Relaxed structures from a DFT study of Ge on Si's site next to a vacancy of Si in Si (Fd-3m)

They can include metastable forms and reference structures, such as a clean host or a free molecule. Learned potentials proposed many of the starting structures, and made any amorphous part.

A periodic cell (GeSi254, charge +1, net moment 1 μB), relaxed in HSE06:
255
Lattice="-10.8781 10.8781 10.8781 10.8781 -10.8781 10.8781 10.8781 10.8781 -10.8781" pbc="T T T"
Si 9.537 9.52 -9.501
Si 8.165 10.879 -8.154
Si 10.875 8.147 -8.147
Si 6.801 9.519 -6.801
Si 12.239 9.488 -6.8
Si 13.585 8.146 -5.437
Si 8.159 8.158 -5.442
Si 14.96 4.072 -4.072
Si 6.798 6.801 -4.082
Si 12.23 6.784 -4.074
Si 9.523 9.512 -4.085
Si 6.802 12.239 -4.082
Si 4.081 14.964 -4.074
Si 5.446 2.733 -2.727
Si 16.327 2.716 -2.71
Si 2.724 5.437 -2.71
Si 8.163 5.445 -2.726
Si 13.6 5.431 -2.715
Si 5.441 8.171 -2.73
Si 10.88 8.158 -2.721
Si 8.162 10.88 -2.724
Si 5.438 13.598 -2.721
Si 4.076 1.38 -1.374
Si 9.525 1.362 -1.362
Si 14.961 1.359 -1.355
Si 6.803 4.092 -1.365
Si 12.238 4.075 -1.355
Si 4.079 6.82 -1.372
Si 9.52 6.801 -1.36
Si 6.801 9.522 -1.363
Si 4.079 12.237 -1.363
Si 6.798 14.955 -1.36
Si 1.362 4.075 -1.343
Si 10.881 0.003 0.002
Si 16.321 -0.001 0.003
Si 5.443 0.051 -0.003
Si 2.753 2.729 0.027
Si 8.173 2.734 -0.014
Si 13.6 2.718 0.004
Si 0.006 5.441 0.007
Si 10.881 5.443 -0.001
Si 5.455 5.479 -0.023
Si 2.718 8.168 -0.002
Si 8.166 8.169 -0.003
Si 5.44 10.88 -0.002
Si 2.715 13.592 -0.004
Si 5.432 16.308 0.006
Si 2.677 19.036 0.014
Si 0.115 0.002 0.119
Si 4.1 4.135 1.332
Si 9.522 -1.357 1.363
Si 6.822 1.383 1.354
Si 12.239 1.361 1.365
Si 17.682 1.358 1.365
Si -1.329 4.06 1.364
Si 9.522 4.086 1.36
Si 14.959 4.081 1.359
Si 1.36 6.81 1.361
Si 6.806 6.816 1.358
Si 12.239 6.801 1.359
Si 4.079 9.524 1.36
Si 9.523 9.524 1.359
Si 1.35 12.235 1.352
Si 6.8 12.236 1.361
Si 4.075 14.945 1.363
Si 1.345 17.657 1.376
Si 1.555 1.354 1.516
Si 10.88 -2.721 2.721
Si 8.16 0.005 2.715
Si 13.599 -0.002 2.721
Si 5.426 2.74 2.662
Si 10.878 2.723 2.721
Si 16.319 2.722 2.719
Si -2.703 5.428 2.724
Si 8.149 5.438 2.714
Si 13.598 5.44 2.719
Si 2.721 5.453 2.718
Si -0.004 8.168 2.718
Si 5.441 8.168 2.721
Si 10.875 8.156 2.718
Si 2.717 10.881 2.721
Si 8.162 10.88 2.721
Si -0.005 13.593 2.715
Si 5.442 13.592 2.723
Si 2.717 16.302 2.721
Si 5.432 -2.727 2.765
Si 0.046 2.701 2.752
Ge 3.874 1.306 3.822
Si 9.518 -4.079 4.082
Si 14.957 -4.078 4.077
Si 6.802 -1.353 4.079
Si 12.238 -1.362 4.081
Si -1.351 1.356 4.085
Si 9.517 1.362 4.078
Si 14.959 1.365 4.078
Si -4.076 4.079 4.08
Si 1.342 4.122 4.091
Si 6.781 4.075 4.074
Si 12.237 4.084 4.081
Si -1.368 6.814 4.079
Si 4.078 6.811 4.078
Si 9.512 6.797 4.08
Si 1.356 9.523 4.082
Si 6.803 9.523 4.083
Si 12.235 9.517 4.079
Si -1.364 12.237 4.077
Si 4.087 12.235 4.088
Si 1.356 14.947 4.082
Si 6.8 14.95 4.086
Si -1.367 17.662 4.086
Si 4.064 17.655 4.095
Si 5.332 -0.021 5.335
Si 10.879 -5.442 5.445
Si 16.317 -5.436 5.436
Si 8.157 -2.722 5.442
Si 13.598 -2.722 5.441
Si 0.012 -0.01 5.425
Si 10.876 0 5.437
Si 16.319 0.005 5.434
Si -2.716 2.722 5.44
Si 2.666 2.709 5.401
Si 8.139 2.714 5.426
Si 13.595 2.725 5.441
Si -5.44 5.441 5.439
Si 5.43 5.439 5.43
Si 10.871 5.439 5.44
Si -2.729 8.169 5.441
Si 2.72 8.168 5.442
Si 8.158 8.159 5.442
Si 13.595 8.157 5.438
Si -0.005 10.882 5.443
Si -2.721 13.597 5.436
Si 2.724 13.593 5.441
Si -0.002 16.308 5.439
Si 5.443 16.307 5.447
Si -0.018 5.468 5.451
Si 5.456 10.88 5.456
Si 6.727 1.353 6.728
Si 9.524 -6.803 6.81
Si 14.955 -6.793 6.796
Si 6.798 -4.082 6.801
Si 12.236 -4.081 6.804
Si 4.061 -1.366 6.785
Si 9.513 -1.358 6.796
Si 14.957 -1.352 6.792
Si 1.347 1.356 6.794
Si 12.235 1.361 6.796
Si -1.363 4.085 6.8
Si 4.073 4.057 6.763
Si 9.505 4.075 6.792
Si -4.082 6.801 6.8
Si 1.358 6.811 6.803
Si 6.795 6.797 6.796
Si 12.233 6.803 6.802
Si -1.366 9.519 6.804
Si 4.084 9.522 6.803
Si 9.521 9.52 6.805
Si -4.082 12.24 6.795
Si 1.362 12.236 6.8
Si 6.827 12.236 6.828
Si -1.361 14.953 6.799
Si 8.114 -0.001 8.115
Si 5.423 2.712 8.138
Si 10.867 2.717 8.15
Si 2.714 5.427 8.139
Si 10.89 -8.164 8.176
Si 8.162 -5.441 8.163
Si 5.434 -2.718 8.15
Si 10.875 -2.718 8.159
Si 2.714 0.001 8.151
Si 13.596 0.002 8.154
Si -0.006 2.722 8.158
Si -2.725 5.444 8.163
Si 8.154 5.438 8.155
Si 13.586 5.443 8.166
Si -5.448 8.164 8.159
Si -0.003 8.167 8.165
Si 5.443 8.159 8.159
Si 10.876 8.162 8.167
Si -8.155 10.882 8.158
Si -2.725 10.889 8.164
Si 2.723 10.88 8.162
Si 8.201 10.878 8.203
Si 0.004 13.598 8.156
Si 6.811 -6.804 9.525
Si 4.08 -4.081 9.515
Si 9.519 -4.08 9.52
Si 1.36 -1.36 9.515
Si 6.791 -1.36 9.51
Si 12.233 -1.355 9.514
Si -1.361 1.36 9.517
Si 4.073 1.358 9.512
Si 9.488 1.358 9.49
Si 1.358 4.079 9.514
Si 6.79 4.074 9.504
Si 12.23 4.073 9.517
Si -6.789 6.801 9.528
Si -1.361 6.8 9.519
Si 4.08 6.79 9.506
Si 9.516 6.798 9.52
Si -9.518 9.534 9.524
Si -4.083 9.507 9.521
Si 1.362 9.522 9.522
Si 6.807 9.518 9.525
Si 9.587 -9.523 9.588
Si 8.176 -8.165 10.892
Si 5.445 -5.441 10.877
Si 2.721 -2.72 10.875
Si 8.157 -2.718 10.874
Si 0.003 0.004 10.876
Si 5.435 0 10.873
Si 10.86 0.003 10.86
Si -2.721 2.719 10.88
Si 2.72 2.722 10.875
Si 8.148 2.716 10.867
Si -0.001 5.441 10.878
Si 5.441 5.439 10.871
Si 10.87 5.431 10.875
Si -2.72 8.164 10.886
Si 2.721 8.153 10.872
Si 8.171 8.165 10.883
Si 6.809 -4.087 12.236
Si 4.081 -1.362 12.235
Si 9.513 -1.356 12.232
Si 1.36 1.364 12.235
Si 6.793 1.359 12.233
Si -1.365 4.084 12.235
Si 4.08 4.082 12.234
Si 9.51 4.072 12.234
Si -4.087 6.797 12.226
Si 1.361 6.799 12.236
Si 6.804 6.8 12.235
Si -6.703 9.44 12.151
Si 4.081 9.515 12.235
Si 5.443 -2.724 13.596
Si 2.717 -0.002 13.596
Si 8.154 0.002 13.594
Si -0.002 2.723 13.599
Si 5.434 2.718 13.594
Si -2.726 5.441 13.608
Si 2.72 5.44 13.596
Si 8.152 5.431 13.595
Si 5.441 8.158 13.595
Si 4.079 -4.079 14.956
Si 6.793 -1.355 14.954
Si -1.357 1.36 14.96
Si 4.073 1.361 14.955
Si 1.359 4.082 14.957
Si 6.793 4.075 14.957
Si 0.001 -0.001 16.32
Si 5.435 0.003 16.315
Si -2.711 2.716 16.327
Si 2.718 2.722 16.317
Si 4.075 -1.357 17.673
Si 1.36 1.362 17.678

A periodic cell (GeSi254), relaxed in r2SCAN:
255
Lattice="-10.8885 10.8885 10.8885 10.8885 -10.8885 10.8885 10.8885 10.8885 -10.8885" pbc="T T T"
Si 9.526 9.527 -9.527
Si 10.884 8.164 -8.162
Si 8.168 10.892 -8.165
Si 9.523 6.798 -6.8
Si 12.244 9.524 -6.794
Si 10.894 5.454 -5.427
Si 8.161 8.162 -5.443
Si 10.887 10.888 -5.43
Si 9.527 4.086 -4.079
Si 6.794 6.794 -4.092
Si 12.248 6.824 -4.053
Si 9.516 9.531 -4.075
Si 6.788 12.263 -4.104
Si 14.966 4.152 -4.013
Si 5.435 13.652 -2.763
Si 10.894 2.739 -2.711
Si 16.33 2.745 -2.704
Si 8.154 5.44 -2.725
Si 5.434 8.159 -2.734
Si 10.871 8.17 -2.7
Si 8.133 10.895 -2.739
Si 13.616 5.552 -2.614
Si 9.523 1.366 -1.367
Si 1.378 4.058 -1.376
Si 6.794 4.071 -1.373
Si 4.08 6.777 -1.388
Si 9.501 6.807 -1.358
Si 1.379 9.526 -1.37
Si 6.784 9.527 -1.37
Si 4.083 12.275 -1.386
Si 9.471 12.269 -1.381
Si 1.37 14.983 -1.372
Si 14.974 1.374 -1.346
Si 12.248 4.113 -1.342
Si 12.206 9.545 -1.316
Si 10.883 0.004 -0.001
Si 16.336 0.005 0.006
Si 2.73 2.703 -0.007
Si 8.16 2.721 -0.003
Si 13.61 2.742 0.009
Si 0.034 5.423 -0.007
Si 5.435 5.43 -0.007
Si 10.87 5.464 0.005
Si 2.732 8.153 -0.012
Si 8.136 8.165 0
Si 0.029 10.888 0
Si 5.432 10.9 -0.012
Si 10.807 10.912 -0.024
Si 2.729 13.624 -0.007
Si 8.133 13.627 -0.006
Si 0.006 16.335 -0.003
Si 4.083 -1.361 1.362
Si 9.526 -1.361 1.362
Si 14.971 -1.362 1.361
Si 1.361 1.355 1.36
Si 6.804 1.356 1.362
Si 12.244 1.371 1.359
Si 17.697 1.371 1.363
Si -1.349 4.087 1.357
Si 4.082 4.068 1.361
Si 9.515 4.089 1.366
Si 14.97 4.115 1.362
Si 1.379 6.795 1.361
Si 6.784 6.795 1.362
Si 12.205 6.847 1.379
Si -1.326 9.528 1.361
Si 4.082 9.527 1.361
Si 9.489 9.527 1.362
Si 1.379 12.259 1.363
Si 6.784 12.258 1.361
Si -1.348 14.968 1.366
Si 4.082 14.986 1.362
Si 1.362 17.7 1.363
Si 5.447 -2.717 2.729
Si 2.718 -0.007 2.728
Si 8.169 0.001 2.727
Si 13.607 0.005 2.715
Si 0.004 2.72 2.726
Si 5.435 2.705 2.729
Si 10.889 2.738 2.723
Si 16.33 2.741 2.713
Si 2.729 5.43 2.73
Si 8.133 5.426 2.729
Si -2.702 5.46 2.72
Si 13.61 5.498 2.704
Si 10.807 8.141 2.746
Si 0.027 8.166 2.722
Si 5.432 8.154 2.734
Si -2.641 10.913 2.749
Si 2.732 10.901 2.735
Si 8.136 10.888 2.723
Si 0.03 13.627 2.731
Si 5.434 13.623 2.729
Si -2.726 16.315 2.724
Si 2.729 16.349 2.729
Si -4.039 9.545 4.048
Si 12.205 9.509 4.041
Si 4.085 -4.07 4.098
Si 9.523 -4.089 4.09
Si 6.808 -1.36 4.094
Si 12.251 -1.363 4.077
Si 17.692 -1.361 4.079
Si 4.079 1.346 4.097
Si -1.36 1.364 4.088
Si 9.53 1.367 4.088
Si 14.967 1.374 4.069
Si 1.37 4.071 4.095
Si 6.788 4.061 4.098
Si 12.256 4.114 4.072
Si -1.336 6.806 4.082
Si 4.083 6.779 4.109
Si 9.471 6.784 4.104
Si 1.379 9.527 4.093
Si 6.784 9.527 4.093
Si 9.501 12.246 4.081
Si -1.305 12.268 4.108
Si 4.08 12.276 4.111
Si 1.376 14.993 4.099
Si 6.794 14.981 4.094
Si 13.617 -2.73 5.427
Si 10.895 0.002 5.442
Si 16.323 0.006 5.428
Si -2.73 2.737 5.435
Si 13.611 2.743 5.427
Si 0.011 5.44 5.448
Si 10.877 5.446 5.442
Si -2.702 8.168 5.427
Si 10.87 10.883 5.424
Si -2.714 13.607 5.442
Si 8.154 13.613 5.448
Si 5.441 -5.43 5.465
Si 2.722 -2.714 5.465
Si 8.162 -2.724 5.462
Si 5.442 -0.01 5.465
Si 2.723 2.704 5.467
Si 8.159 2.712 5.46
Si 5.435 5.402 5.486
Si 2.729 8.158 5.458
Si 8.133 8.159 5.462
Si 0.033 10.895 5.465
Si 5.435 10.896 5.458
Si 2.729 13.655 5.49
Si 14.974 4.147 6.742
Si 6.794 -4.075 6.836
Si 12.264 -4.1 6.784
Si 4.082 -1.361 6.839
Si 9.541 -1.366 6.809
Si 14.97 -1.362 6.791
Si 1.364 1.349 6.834
Si 6.806 1.342 6.833
Si 12.258 1.372 6.794
Si -1.364 4.087 6.801
Si 9.526 4.079 6.81
Si -4.083 6.823 6.778
Si 1.37 6.794 6.817
Si 6.788 6.79 6.827
Si 12.256 6.816 6.774
Si -1.35 9.532 6.801
Si 4.082 9.527 6.82
Si 9.515 9.523 6.798
Si -4.094 12.237 6.772
Si 1.378 12.265 6.83
Si 6.794 12.261 6.817
Si 4.086 4.019 6.869
Si 13.618 -5.49 8.122
Si 10.919 -2.731 8.15
Si 13.611 5.461 8.145
Si -5.447 8.175 8.147
Si -2.726 10.889 8.15
Si -5.447 13.592 8.143
Si 8.175 -5.443 8.169
Si 5.44 -2.709 8.22
Si 2.716 -0.018 8.217
Si 8.188 -0.004 8.182
Si 13.617 0.007 8.153
Si -0.013 2.719 8.169
Si 10.9 2.725 8.163
Si 2.723 5.422 8.184
Si 8.159 5.428 8.177
Si -2.73 5.454 8.151
Si 0.004 8.162 8.168
Si 5.435 8.159 8.183
Si 10.889 8.165 8.15
Si 2.73 10.895 8.185
Si 8.16 10.891 8.167
Si 5.439 2.623 8.265
Si 9.523 -9.522 9.522
Si 6.794 -6.773 9.54
Si 9.584 -4.109 9.509
Si 6.863 -1.395 9.549
Si 9.553 1.358 9.53
Si -4.101 4.104 9.513
Si 1.363 4.055 9.539
Si 6.806 4.055 9.546
Si -6.809 6.819 9.514
Si -1.36 6.8 9.524
Si 4.079 6.792 9.542
Si 9.53 6.8 9.522
Si -4.08 9.525 9.517
Si 1.361 9.528 9.533
Si 6.804 9.526 9.532
Si 12.244 9.529 9.517
Si -6.803 12.234 9.514
Si 4.044 -3.897 9.715
Si 4.096 1.205 9.684
Si 8.163 -8.15 10.888
Si 5.438 -5.388 10.907
Si 8.248 -2.75 10.864
Si 2.716 2.672 10.906
Si 8.188 2.707 10.892
Si -0.002 5.43 10.889
Si 5.442 5.424 10.898
Si -5.454 5.461 10.883
Si -8.17 8.173 10.883
Si -2.721 8.165 10.885
Si 2.717 8.16 10.896
Si 8.169 8.161 10.887
Si -5.441 10.882 10.883
Si 10.883 10.889 10.884
Si 2.656 -2.443 11.173
Ge 5.485 -0.291 11.179
Si 6.85 -4.049 12.231
Si 1.318 1.317 12.231
Si 4.082 4.05 12.249
Si -1.373 4.075 12.246
Si -4.085 6.809 12.249
Si 6.808 6.794 12.248
Si 6.863 1.34 12.283
Si 1.356 6.794 12.253
Si 2.655 -0.284 13.33
Si 5.517 -2.485 13.373
Si -0.018 2.7 13.607
Si 5.44 2.669 13.597
Si -2.728 5.443 13.614
Si 2.722 5.423 13.602
Si -0.005 8.161 13.613
Si 5.447 8.16 13.605
Si 4.114 -3.916 14.804
Si 4.044 1.174 14.785
Si 6.806 -6.779 14.954
Si 1.359 4.053 14.953
Si 6.794 4.053 14.964
Si 4.085 6.791 14.958
Si 5.44 -5.347 16.235
Si 2.727 2.613 16.225
Si 2.721 -2.705 16.278
Si 5.438 -0.019 16.276
Si 0.005 5.426 16.323
Si 5.441 5.423 16.318
Si 4.077 4.013 17.625
Si 4.082 -1.362 17.661
Si 1.359 1.341 17.664
Si -1.362 4.078 17.69
Si 2.722 -0.01 19.035
Si 0.006 2.711 19.038

A periodic cell (GeSi254, net moment 2 μB), relaxed in r2SCAN:
255
Lattice="-10.8885 10.8885 10.8885 10.8885 -10.8885 10.8885 10.8885 10.8885 -10.8885" pbc="T T T"
Si 9.525 9.531 -9.524
Si 10.883 8.177 -8.153
Si 9.517 6.805 -6.804
Si 12.248 9.509 -6.792
Si 9.525 12.245 -6.811
Si 10.885 10.874 -5.459
Si 10.886 5.447 -5.447
Si 8.158 8.166 -5.446
Si 13.604 8.163 -5.442
Si 5.442 10.892 -5.443
Si 8.165 13.608 -5.447
Si 4.083 4.082 -4.082
Si 14.971 4.084 -4.084
Si 6.801 6.805 -4.084
Si 12.246 6.8 -4.079
Si 4.082 9.53 -4.083
Si 9.519 9.524 -4.087
Si 6.801 12.255 -4.081
Si 4.08 15.004 -4.05
Si 5.447 2.724 -2.721
Si 8.169 5.448 -2.727
Si 13.61 5.441 -2.719
Si 5.442 8.169 -2.723
Si 10.886 8.168 -2.726
Si 2.724 10.891 -2.718
Si 8.161 10.89 -2.722
Si 5.442 13.621 -2.715
Si 2.723 16.384 -2.671
Si 4.086 1.371 -1.354
Si 20.407 1.363 -1.361
Si 6.812 4.087 -1.365
Si 12.251 4.081 -1.36
Si 17.689 4.082 -1.361
Si 4.083 6.807 -1.364
Si 9.528 6.808 -1.362
Si 14.971 6.802 -1.359
Si 1.365 9.528 -1.356
Si 6.802 9.528 -1.359
Si 4.083 12.254 -1.357
Si 1.36 14.984 -1.353
Si -0.005 0.012 0.011
Si 5.429 0.031 0.048
Si 2.715 2.726 -0.003
Si 8.2 2.737 -0.019
Si 13.613 2.721 0.001
Si 19.046 2.721 -0.001
Si -0.002 5.44 0.002
Si 5.448 5.448 -0.007
Si 16.331 5.444 0.002
Si 10.896 5.451 -0.002
Si 2.723 8.164 0.004
Si 8.166 8.167 0
Si 5.442 10.89 0.003
Si 2.721 13.617 0.003
Si 0.008 16.351 0.008
Si 1.361 1.372 1.343
Si 6.853 1.382 1.337
Si 4.089 4.082 1.345
Si 9.536 -1.36 1.362
Si 12.254 1.36 1.361
Si 17.687 1.36 1.361
Si 9.541 4.091 1.36
Si 14.97 4.084 1.364
Si 1.361 6.8 1.362
Si 6.806 6.804 1.36
Si 12.253 6.811 1.361
Si -1.361 9.526 1.362
Si 4.082 9.526 1.365
Si 9.528 9.528 1.36
Si 1.357 12.252 1.359
Si 6.806 12.252 1.36
Si -1.36 14.979 1.358
Si 4.08 14.98 1.367
Si 1.364 17.722 1.38
Si 4.059 -1.131 1.591
Si 8.177 0.001 2.723
Si 13.614 0 2.722
Si 19.048 -0.001 2.721
Si -0.003 2.707 2.707
Si 5.446 2.692 2.674
Si 10.897 2.725 2.724
Si 16.33 2.724 2.726
Si 2.725 5.432 2.715
Si 8.16 5.432 2.719
Si 13.612 5.448 2.725
Si -0.002 8.162 2.723
Si 5.445 8.163 2.724
Si 10.884 8.164 2.722
Si -2.722 10.888 2.722
Si 2.717 10.888 2.722
Si 8.166 10.888 2.722
Si -0.002 13.614 2.72
Si 5.445 13.614 2.72
Si 2.723 16.344 2.728
Si 5.43 -2.674 2.753
Ge 4.032 1.085 3.807
Si 4.086 -4.076 4.092
Si 6.853 -1.385 4.104
Si 12.254 -1.361 4.082
Si 17.687 -1.361 4.081
Si 9.538 1.36 4.082
Si 14.97 1.37 4.092
Si -4.087 4.086 4.089
Si 1.36 4.058 4.062
Si 6.792 4.056 4.071
Si 12.253 4.089 4.089
Si -1.362 6.798 4.085
Si 4.08 6.797 4.077
Si 9.523 6.798 4.084
Si -4.082 9.527 4.085
Si 1.357 9.524 4.086
Si 6.807 9.525 4.084
Si 12.246 9.525 4.085
Si -1.361 12.25 4.082
Si 4.082 12.25 4.078
Si 1.36 14.976 4.081
Si 2.71 2.591 5.313
Si 5.447 -5.443 5.446
Si 13.613 -2.721 5.443
Si 5.446 -0.048 5.413
Si 10.897 0.002 5.447
Si 8.164 2.714 5.436
Si 0.005 5.428 5.435
Si 5.436 5.42 5.428
Si 2.721 8.16 5.44
Si 8.166 8.16 5.447
Si -5.444 10.886 5.448
Si -0.005 10.887 5.448
Si 5.442 10.887 5.44
Si 10.887 10.887 5.448
Si -2.723 13.609 5.444
Si 2.724 13.613 5.439
Si 8.2 -2.742 5.459
Si 13.613 2.741 5.463
Si 10.89 5.447 5.451
Si -5.447 5.452 5.455
Si -2.724 8.164 5.45
Si 4.071 3.998 6.72
Si 6.812 -4.087 6.809
Si 12.251 -4.082 6.803
Si 4.089 -1.377 6.804
Si 9.542 -1.362 6.812
Si 1.36 1.34 6.781
Si 6.792 1.349 6.778
Si 12.253 1.367 6.811
Si -1.362 4.08 6.801
Si 9.524 4.081 6.803
Si -4.09 6.813 6.82
Si 1.36 6.792 6.796
Si 6.798 6.789 6.797
Si 12.249 6.814 6.817
Si -6.809 9.533 6.814
Si -1.368 9.526 6.814
Si 4.082 9.522 6.801
Si 9.529 9.524 6.813
Si -4.083 12.25 6.807
Si 1.366 12.249 6.799
Si 6.801 12.249 6.801
Si -1.36 14.972 6.802
Si 5.436 2.706 8.142
Si 2.722 5.393 8.115
Si 10.886 -8.169 8.169
Si 8.169 -5.448 8.17
Si 13.61 -5.441 8.163
Si 5.447 -2.73 8.17
Si 10.896 -2.724 8.173
Si 2.724 -0.008 8.154
Si 8.16 -0.004 8.154
Si 0.004 2.713 8.15
Si 10.889 2.729 8.169
Si -2.724 5.446 8.168
Si 8.165 5.442 8.164
Si -5.453 8.181 8.19
Si 0.001 8.159 8.163
Si 5.442 8.155 8.158
Si 10.897 8.174 8.184
Si -8.165 10.895 8.178
Si -2.732 10.891 8.181
Si 2.723 10.885 8.162
Si 8.16 10.886 8.164
Si 0.009 13.612 8.157
Si 5.442 13.61 8.164
Si 12.246 -6.801 9.522
Si 9.528 -4.084 9.53
Si 1.361 -1.36 9.522
Si 6.806 -1.362 9.525
Si -1.362 1.363 9.52
Si 4.08 1.355 9.518
Si 9.523 1.362 9.52
Si -4.09 4.098 9.535
Si 1.36 4.074 9.514
Si 6.798 4.075 9.511
Si -1.365 6.807 9.529
Si 4.079 6.772 9.494
Si 9.526 6.808 9.53
Si 1.364 9.521 9.522
Si 6.801 9.521 9.523
Si -1.345 12.249 9.517
Si 4.082 12.247 9.525
Si -6.818 6.89 9.612
Si -9.524 9.545 9.555
Si -4.101 9.538 9.557
Si 2.723 -2.718 10.886
Si 8.166 -2.722 10.889
Si -0.002 0.001 10.884
Si 5.445 0.002 10.885
Si 10.884 0 10.885
Si -2.724 2.728 10.886
Si 2.721 2.718 10.881
Si 8.166 2.725 10.882
Si 0 5.441 10.882
Si 5.441 5.436 10.877
Si -5.453 5.467 10.904
Si 2.724 8.146 10.869
Si -2.725 8.174 10.896
Si 8.165 8.167 10.89
Si 0.008 10.885 10.885
Si 5.441 10.884 10.885
Si -8.16 8.31 11.033
Si 9.519 -6.809 12.246
Si 6.802 -4.081 12.25
Si 4.083 -1.357 12.248
Si 1.357 1.363 12.246
Si 6.807 1.362 12.247
Si -1.369 4.092 12.248
Si 4.082 4.078 12.244
Si 1.364 6.799 12.243
Si 6.801 6.801 12.243
Si 4.081 9.518 12.24
Si -4.101 6.835 12.26
Si 8.161 -5.444 13.612
Si 5.442 -2.719 13.612
Si 2.717 0 13.61
Si -0.005 2.726 13.61
Si 5.442 2.718 13.609
Si 2.723 5.439 13.607
Si 8.159 5.441 13.608
Si -2.732 5.459 13.614
Si 0.008 8.163 13.608
Si 5.441 8.162 13.606
Si 4.083 -4.079 14.976
Si -1.361 1.36 14.972
Si 4.083 1.356 14.973
Si -4.083 4.085 14.972
Si 1.366 4.076 14.971
Si 6.801 4.079 14.971
Si -1.345 6.795 14.971
Si 4.082 6.802 14.969
Si 2.721 -2.719 16.339
Si -2.723 2.722 16.332
Si 2.724 2.716 16.335
Si 0.009 5.435 16.334
Si 5.442 5.442 16.332
Si 1.36 1.359 17.698
Si -1.36 4.081 17.694
